Relaxed surfaces of V3B4 (Immm)

Miller indices refer to the conventional cell with roughly a = 3.0 Å, b = 3.0 Å, c = 13.2 Å. A slab's termination, or an adsorbate's site, needn't be the most stable one. Unless it was free, the lattice is the bulk crystal's, which may come from another functional.

A (001) slab (8 B and 6 V atoms), relaxed in RPBE:
14
Lattice="2.9944 0 0 0 3.0593 0 0 0 26.1734" pbc="T T F"
V 1.497 0 7.355
B 0 1.53 7.942
B 1.497 1.53 8.875
V 0 0 9.777
B 1.497 1.53 10.638
B 0 1.53 11.577
V 1.497 0 12.254
V 0 1.53 13.919
B 1.497 0 14.597
B 0 0 15.535
V 1.497 1.53 16.397
B 0 0 17.299
B 1.497 0 18.232
V 0 1.53 18.818

A (001) slab with CO added as an adsorbate (32 B, 1 C, 1 O and 24 V atoms), relaxed in RPBE with the first 28 atoms held:
58
Lattice="0 6.1186 0 -5.9889 -3.0593 0 0 0 26.1734" pbc="T T F"
V -4.492 0 6.105
V -1.497 0 6.105
V -4.492 3.059 6.105
V -1.497 3.059 6.105
B -2.994 -1.53 6.692
B -2.994 1.53 6.692
B 0 1.53 6.692
B 0 4.589 6.692
B -4.492 -1.53 7.625
B -4.492 1.53 7.625
B -1.497 1.53 7.625
B -1.497 4.589 7.625
V -2.994 0 8.527
V 0 0 8.527
V -2.994 3.059 8.527
V 0 3.059 8.527
B -4.492 -1.53 9.388
B -4.492 1.53 9.388
B -1.497 1.53 9.388
B -1.497 4.589 9.388
B -2.994 -1.53 10.327
B -2.994 1.53 10.327
B 0 1.53 10.327
B 0 4.589 10.327
V -4.492 0 11.004
V -1.497 0 11.004
V -4.492 3.059 11.004
V -1.497 3.059 11.004
V -5.988 -1.529 12.667
V -2.993 -1.529 12.668
V -5.988 1.529 12.667
V -2.993 1.529 12.668
B -4.492 0 13.341
B -1.501 0 13.347
B -4.49 3.059 13.342
B -1.491 3.059 13.338
B -2.994 0 14.293
B -0.005 0 14.276
B -2.984 3.059 14.272
B -0.002 3.059 14.291
V -4.495 -1.507 15.149
V -4.495 1.507 15.149
V -1.491 1.538 15.168
V -1.491 4.581 15.168
B -0.032 0 16.014
B -2.946 3.059 16.007
B -5.988 0 16.065
B -3.001 0 16.062
B -4.476 3.059 16.796
B -4.495 0 16.992
B -1.522 0 16.99
B -1.461 3.059 17.033
V -5.932 -1.629 17.629
V -5.932 1.629 17.629
V -3.038 1.606 17.597
V -3.038 4.513 17.597
C -4.354 3.059 18.464
O -5.557 3.059 19.143
